Relaxed structures from a DFT study of interstitial H near the interface of amorphous Al2O3 on amorphous InGaZn4O7

They can include metastable forms and reference structures, such as a clean host or a free molecule. Learned potentials proposed many of the starting structures, and made any amorphous part.

A periodic cell (Al104Ga22HIn22O310Zn88, charge +1), relaxed in HSE06:
547
Lattice="11 11 0 -11 11 0 0 0 25.5228" pbc="T T T"
Zn 3.557 4.375 0.037
Al -7.383 12.346 0.027
Al 3.62 12.343 0.029
Zn 3.567 15.385 0.035
Zn 0.555 1.344 0.178
O -2.438 7.757 0.164
Zn 0.562 12.339 0.174
O -5.498 14.857 0.161
O 5.516 14.889 0.163
O -2.428 18.773 0.175
Al -0.314 4.586 0.323
Al -0.306 15.585 0.327
Zn 2.245 6.972 0.353
Zn -0.483 7.905 0.418
Zn -5.909 8.632 0.365
Zn 5.097 8.645 0.368
Zn 2.249 17.966 0.353
Zn -0.471 18.907 0.425
Ga -4.355 11.493 0.497
Ga 6.647 11.506 0.489
O -3.994 9.726 0.563
O 7.007 9.737 0.566
In -3.427 5.826 0.658
In -3.409 16.838 0.664
O -7.797 8.839 0.769
O 3.204 8.838 0.761
O 2.999 5.609 1.415
O -4.985 7.2 1.416
O 6.02 7.211 1.415
Zn -2.377 13.297 1.401
Zn 8.623 13.298 1.413
O 3.001 16.609 1.423
O -7.049 12.861 1.687
O 3.961 12.864 1.685
O -0.561 1.556 1.825
O -0.561 12.559 1.816
O -3.223 14.979 2.049
O -3.224 3.984 2.058
O -0.129 4.476 2.108
O 0.872 7.602 2.089
In -3.252 8.452 2.102
In 7.755 8.459 2.105
O -4.127 12.357 2.102
O 6.87 12.365 2.097
O -0.128 15.478 2.111
O 0.875 18.6 2.094
In -5.271 14.191 2.249
In 5.725 14.2 2.256
Zn 4.469 6.523 2.36
Zn 4.466 17.523 2.375
O -2.344 17.586 2.548
Zn 1.363 5.7 2.559
O -2.335 6.592 2.55
Zn -8.625 8.896 2.607
Zn 2.37 8.901 2.594
Zn 1.368 16.699 2.566
Zn -0.294 10.9 2.773
Zn 10.722 10.898 2.791
O -1.462 9.361 2.937
O -9.313 10.681 3.047
O 1.68 10.688 3.038
Ga -7.937 11.96 3.048
Ga 3.063 11.967 3.039
O -1.454 20.358 2.951
Zn 0.34 2.796 3.151
Zn 0.34 13.795 3.151
O -6.113 15.875 3.287
O 4.88 15.877 3.305
Zn -0.512 7.693 3.527
Zn -0.498 18.695 3.534
In -2.058 4.827 3.634
O -7.195 7.913 3.621
O 3.801 7.915 3.603
O -4.039 9.581 3.631
O 6.967 9.585 3.63
In -2.052 15.819 3.625
O 2.183 2.444 3.802
O -6.594 11.015 3.849
O 4.402 11.015 3.838
Zn 6.313 11.643 3.845
O 2.184 13.446 3.794
Zn -4.686 11.639 3.852
O 1.968 5.457 4.434
Zn -5.706 8.941 4.446
Zn 5.294 8.94 4.42
O -5.457 13.542 4.356
O 5.547 13.542 4.355
O 1.964 16.462 4.442
In 3.462 3.858 4.603
Ga -2.357 10.006 4.585
Ga 8.651 10.003 4.593
In 3.447 14.86 4.625
O -0.784 3.397 4.686
O -0.781 14.402 4.682
Zn -5.238 5.719 4.833
O -0.726 11.161 4.773
O 10.288 11.157 4.786
Zn -5.223 16.71 4.813
O 0.93 8.39 4.856
O 0.938 19.382 4.863
O -1.032 6.304 5.016
O -1.037 17.312 5.015
Zn 2.612 7.313 5.055
Zn 1.046 10.345 5.116
Zn 2.621 18.309 5.079
Zn -9.954 10.33 5.165
O -3.414 5.014 5.282
O 7.682 11.426 5.343
O -3.409 16.003 5.272
O -3.329 11.414 5.363
O 6.363 7.361 5.54
O -4.647 7.366 5.564
In 0.397 4.835 5.725
Zn -6.727 11.473 5.735
Zn 4.255 11.462 5.726
In 0.391 15.834 5.733
O -2.07 8.622 5.766
O -2.069 19.633 5.795
Ga -2.87 6.861 5.907
Zn -1.582 12.529 5.942
Zn 9.42 12.539 5.925
Ga -2.861 17.853 5.891
O -6.354 15.641 6.064
O 4.64 15.64 6.081
O -5.908 9.739 6.21
O 5.1 9.739 6.18
O -8.583 11.227 6.216
O 2.398 11.214 6.203
In -4.546 14.213 6.176
In 6.445 14.222 6.174
In -0.25 7.96 6.579
In -0.24 18.949 6.588
O 1.796 3.583 6.695
O 1.799 14.58 6.679
O 3.253 7.727 6.825
Zn -4.358 10.79 6.929
Zn 6.637 10.807 6.893
O 3.256 18.721 6.851
Zn 1.507 1.669 7
O -5.621 12.455 7.036
O 5.371 12.457 7.018
Zn 1.51 12.657 7.029
O 8.184 13.444 7.144
O -2.809 13.454 7.149
Zn -5.663 8.125 7.237
Zn 5.318 8.12 7.197
O 0.56 6.171 7.401
Zn 2.751 9.581 7.445
O 0.564 17.166 7.414
Zn -8.214 9.582 7.456
O 0.764 20.453 7.516
O -0.292 1.468 7.606
O 0.745 9.432 7.555
O -0.302 12.463 7.607
O -2.277 6.909 7.734
O -2.271 17.885 7.718
Zn 4.691 5.128 7.938
Zn 4.677 16.115 7.969
Zn 2.319 6.793 8.202
O -4.747 15.045 8.181
O 6.251 15.042 8.187
Zn 2.326 17.795 8.243
O 6.774 9.671 8.442
Zn -1.303 2.856 8.529
Ga 1.952 3.83 8.543
O -5.406 6.753 8.548
O 5.605 6.763 8.521
O -4.209 9.631 8.469
Ga 1.966 14.832 8.53
Zn -6.77 12.189 8.587
Zn 4.228 12.187 8.57
Zn -1.296 13.857 8.558
Zn 0.037 10.829 8.659
Zn 0.067 21.829 8.654
Zn -3.701 5.651 8.805
Zn -4.005 13.371 8.803
Zn 6.976 13.356 8.781
Zn -3.684 16.621 8.819
Zn -0.771 5.737 8.913
O -7.161 10.309 8.941
O 3.83 10.304 8.909
O 2.559 13.123 8.91
O -8.427 13.147 8.973
Zn -0.744 16.724 8.952
O 3.122 5.122 9.094
In 8.321 8.501 9.086
O 3.114 16.117 9.121
In -2.646 8.501 9.2
O -2.224 4.471 9.304
O 0.378 4.045 9.422
O 0.397 15.016 9.43
O -2.204 15.471 9.351
O -1.484 10.136 9.735
O 9.501 10.108 9.665
O 2.352 7.743 9.825
O -5.319 12.419 9.941
O 5.685 12.399 9.928
O 2.388 18.734 9.871
Zn -5.292 10.234 10.095
Zn 5.69 10.238 10.068
O -2.442 13.05 10.096
O 8.557 13.044 10.09
O -0.61 7.129 10.253
O -9.842 10.962 10.291
O 1.174 10.982 10.274
O -0.523 18.125 10.268
Zn -5.464 7.279 10.41
Zn 5.552 7.297 10.379
O -3.449 18.099 10.398
O -3.461 7.071 10.451
In -8.149 9.618 10.708
In 2.845 9.62 10.674
Ga 8.527 11.335 10.749
Ga -2.441 11.381 10.84
Ga -2.586 3.712 11.031
Ga 1.038 7.301 10.982
In -8.857 12.685 11.026
In 2.15 12.701 10.996
Zn 3.515 5.151 11.101
Ga -2.57 14.695 11.116
Ga 1.113 18.257 11.068
O 4.753 8.847 11.215
Zn 3.47 16.096 11.219
O -6.234 8.844 11.255
O -4.389 14.912 11.348
Zn 0.362 4.392 11.394
Zn -0.206 10.022 11.426
O -3.816 10.369 11.376
O 7.154 10.372 11.361
Ga 5.407 13.433 11.409
Ga -5.566 13.473 11.406
O 6.623 14.841 11.403
Zn 0.403 15.411 11.394
Zn -0.248 20.918 11.379
O 3.72 14.175 11.526
O -7.248 14.256 11.633
Zn -2.002 17.965 11.71
Zn -2.029 6.913 11.812
O -7.51 11.33 11.834
O 3.489 11.311 11.819
O -1.44 4.912 11.857
O -6.065 6.135 11.95
O 4.945 6.163 11.923
O -1.4 15.955 11.858
O 1.692 5.788 11.962
O 1.191 8.809 12.015
O 1.202 19.807 12.046
O 0.67 2.634 12.121
O 1.72 16.769 12.065
O -1.24 11.434 12.219
O 9.699 11.358 12.15
O 0.715 13.662 12.156
O -1.588 8.618 12.702
O -1.577 19.64 12.659
Zn -4.582 5.264 12.792
Zn -4.522 16.326 12.757
O -2.56 13.677 12.916
Zn -6.25 7.853 12.985
Zn 4.769 7.891 12.958
Zn -3.223 9.605 13.045
Zn 7.775 9.612 13.03
Ga -0.804 1.851 13.053
O -2.444 2.749 13.078
O -5.349 12.617 13.121
O 5.646 12.592 13.146
Ga -0.834 13.005 13.147
Al 4.102 11.518 13.429
Al -6.884 11.595 13.44
O -3.029 6.159 13.646
O -3.017 17.241 13.634
Zn 0.062 8.613 13.693
Zn 0.047 19.578 13.701
Zn -1.693 4.78 13.843
Al 1.992 6.126 13.759
O 3.05 7.538 13.844
Zn -6.835 14.438 13.807
Zn -1.334 16.317 13.813
O 3.029 18.558 13.893
Al 2.039 17.087 14.034
O -4.652 8.307 14.137
O 6.36 8.379 14.084
Ga -3.944 13.47 14.116
Zn 1.565 13.717 14.137
Zn 4.304 14.243 14.074
O -7.83 12.804 14.189
Ga 7.112 13.345 14.166
O 2.738 15.441 14.244
Zn 1.47 2.724 14.27
O 3.177 12.668 14.267
O -4.925 15.102 14.302
O 0.255 17.677 14.27
O 0.156 1.217 14.409
O 2.656 4.605 14.372
O 0.456 6.808 14.375
O -6.774 10.041 14.364
O 4.214 9.983 14.366
O 0.192 12.291 14.437
O -0.457 14.765 14.395
O 6.182 15.018 14.358
O -0.186 3.92 14.48
O -3.787 10.634 14.623
O 7.219 10.69 14.619
O 1.267 9.686 14.842
O 1.25 20.648 14.839
Al 2.842 8.89 14.946
Al -3.414 7.291 14.981
Al -8.134 8.949 14.954
Al -3.478 18.321 14.982
Al -5.206 9.766 15.265
Al 5.794 9.794 15.254
Al -10.648 10.996 15.575
Al 0.382 11.043 15.568
O -1.903 7.918 15.791
O -3.251 12.928 15.765
O 7.857 12.887 15.824
O -2.047 18.821 15.9
Al -0.264 6.843 15.995
O 9.711 10.395 15.964
O -1.293 10.506 15.963
Al -2.897 11.231 15.981
Al 8.136 11.17 16.021
Al -5.144 15.789 16.042
O 4.361 16.696 16.015
O 1.885 17.028 16.016
O 4.24 5.695 16.074
Al -0.226 14.775 16.109
Al 5.859 15.745 16.06
Al 0.257 17.702 16.088
Al -0.065 4.096 16.219
Al 3.08 4.285 16.232
O 4.566 14.232 16.177
O -6.37 14.252 16.201
Al 2.979 15.426 16.158
O -4.334 17.414 16.194
O 1.622 3.178 16.296
O -1.364 5.492 16.325
O -4.13 6.362 16.288
O 1.501 14.265 16.266
O 1.034 5.638 16.637
O 3.083 8.275 16.572
O -7.819 8.435 16.598
O -5.66 11.177 16.573
O 5.34 11.178 16.558
O -0.841 16.429 16.61
O -4.632 8.908 16.716
O 6.29 8.899 16.7
O -3.586 15.212 16.944
O -3.739 4.116 17.017
Al -1.299 9.084 16.994
Al -1.286 19.944 16.982
O 0.245 8.225 17.088
O -10.102 11.505 17.084
O 0.892 11.569 17.084
Al -6.143 12.787 17.149
Al 4.853 12.782 17.144
O 0.329 19.197 17.058
O -1.011 3.049 17.241
O -1.171 13.909 17.243
Al 3.47 17.495 17.394
Al -2.686 5.428 17.486
Al 3.6 6.482 17.529
Al 1.632 13.015 17.545
Al -3.04 13.582 17.516
Al 8.016 13.59 17.523
Al 1.601 1.965 17.572
H 1.2 5.701 17.59
Al -2.381 16.344 17.566
O 7.739 10.938 17.742
O -3.259 11.015 17.726
Al -4.64 7.501 17.837
Al 6.444 7.455 17.789
Al 1.852 8.605 17.825
Al 1.918 19.673 17.836
O 3.069 15.725 17.939
O 3.078 4.733 17.998
Al 6.079 10.231 17.981
Al -4.917 10.269 17.99
O -7.707 12.524 17.961
O 3.288 12.521 17.952
O 6.182 13.287 18.248
O -4.805 13.37 18.217
O -6.027 6.584 18.442
O 5.066 6.565 18.51
O -3.188 17.586 18.53
O -3.303 6.644 18.629
O 2.387 7.157 18.631
O 2.382 18.199 18.619
O -1.545 9.456 18.698
O -1.491 20.427 18.68
O 2.203 9.999 18.809
O -8.769 10.036 18.862
O 1.089 13.951 18.93
O 1.132 2.937 18.972
O -1.915 4.593 19.038
O 8.871 12.88 18.982
Al -0.787 3.136 19.067
O 6.031 8.807 19.092
O -5.064 8.852 19.086
O -2.214 12.915 19.082
Al -0.794 14.07 19.111
O -1.814 15.575 19.121
Al 8.956 11.129 19.222
Al 3.316 11.299 19.23
O 5.07 11.088 19.321
O -5.89 11.177 19.338
Al -2.066 11.162 19.255
Al -7.657 11.341 19.273
Al 2.51 15.197 19.499
Al 2.534 4.151 19.566
Al -5.221 14.094 19.746
Al 5.728 14.097 19.722
O -4.575 4.693 20.055
O 1.128 5.303 20.055
Al -2.84 5.634 20.146
Al -5.827 5.936 20.074
Al 5.211 5.919 20.145
O 0.725 8.407 20.133
Al -1.005 8.499 20.063
O -7.016 14.092 20.137
O 3.935 14.112 20.11
O -4.523 15.693 20.079
O 1.126 16.296 20.075
Al -0.993 19.513 20.081
Al -2.811 16.632 20.157
O 0.729 19.414 20.167
O -0.331 11.261 20.262
O 10.682 11.255 20.274
Al 2.016 17.962 20.335
Al 2.022 6.961 20.352
Al -9.814 10.147 20.44
Al 1.165 10.143 20.409
O -1.648 6.98 20.462
O -1.688 18.013 20.471
Al -5.978 8.641 20.583
Al 5.071 8.637 20.572
O -3.241 10.81 20.564
O 7.771 10.848 20.552
O 3.556 16.58 20.636
O 3.576 5.561 20.654
Al 6.104 11.343 20.84
O -8.544 11.419 20.803
O 2.443 11.393 20.769
O -0.506 3.064 20.918
Al -4.885 11.341 20.885
O -0.469 14.025 20.949
O -7.7 8.332 20.981
O 3.334 8.313 20.967
O 5.894 13.061 21.143
O -5.157 7.159 21.186
O 5.873 7.156 21.222
O -5.049 13.07 21.174
Al 0.539 4.386 21.415
Al 0.565 15.362 21.427
Al -0.263 1.459 21.644
O -1.482 9.18 21.64
O -5.711 9.986 21.662
O 5.317 9.983 21.657
Al -0.254 12.426 21.673
O -1.489 20.196 21.653
Al 4.256 13.629 21.844
Al -6.687 13.612 21.867
O 2.158 3.788 22.015
O -2.645 5.555 22.017
O 2.181 14.762 22.041
O -2.623 16.55 22.028
O 1.833 6.641 22.138
O 1.832 17.635 22.141
Al -1.974 7.295 22.183
Al -2.588 10.481 22.229
Al 8.417 10.514 22.223
Al -1.977 18.3 22.199
O 0.944 10.068 22.347
O -10.043 10.071 22.373
Al 3.276 5.326 22.517
O -1.764 12.124 22.526
O 9.24 12.153 22.521
Al 3.277 16.334 22.506
Al -8.652 11.324 22.587
Al 2.35 11.309 22.563
Al -8.028 8.063 22.748
Al 2.989 8.063 22.744
O -7.03 12.142 22.778
O 3.954 12.141 22.758
O -6.285 15.075 22.829
O 4.707 15.078 22.818
O 1.065 1.632 22.905
O 1.074 12.609 22.925
O -0.233 4.829 22.957
O -3.369 7.935 22.999
O 7.639 7.921 23.037
O -4.16 11.313 22.991
O 6.846 11.328 22.997
O -0.217 15.816 22.963
Al -5.027 7.213 23.077
Al 5.978 7.216 23.109
O -6.79 6.823 23.159
O 4.213 6.815 23.167
Al -2.063 4.597 23.338
O -0.566 7.492 23.268
Al -2.043 15.585 23.343
O -0.562 18.497 23.27
Al -0.381 9.303 23.365
Al -5.935 10.552 23.39
Al 5.076 10.569 23.375
O -3.443 14.38 23.406
O 7.548 14.387 23.398
Al -0.383 20.312 23.371
O -7.74 9.843 23.486
O 3.258 9.841 23.47
Al -3.103 12.657 23.542
Al 7.901 12.67 23.546
Al 1.635 3.266 23.749
Al 0.815 6.357 23.651
Al 0.817 17.356 23.651
Al 1.648 14.264 23.764
O -2.031 9.94 23.889
O 8.969 9.961 23.89
Al -4.956 15.212 24.016
Al 6.035 15.22 23.999
O 2.268 5.082 24.079
O -5.245 8.861 24.084
O 5.752 8.87 24.085
O 2.278 16.088 24.086
O -4.463 5.879 24.209
O 1.941 7.865 24.209
O -4.467 16.872 24.234
O 1.937 18.867 24.217
Al -3.299 8.884 24.544
Al 7.71 8.902 24.553
O -8 13.728 24.746
O 3.013 13.731 24.756
Al -8.881 9.569 24.997
Al 2.123 9.569 24.99
O 0.383 3.165 25.078
O -1.928 4.748 25.118
O 0.303 9.534 25.072
O -5.954 11.405 25.082
O 5.049 11.413 25.071
O 0.391 14.162 25.084
O -1.92 15.745 25.122
O 0.299 20.537 25.082
O -2.987 12.468 25.264
O 8.019 12.483 25.268
O 0.347 6.153 25.417
O 0.348 17.153 25.419
O -8.829 11.32 25.487
O 2.178 11.314 25.5
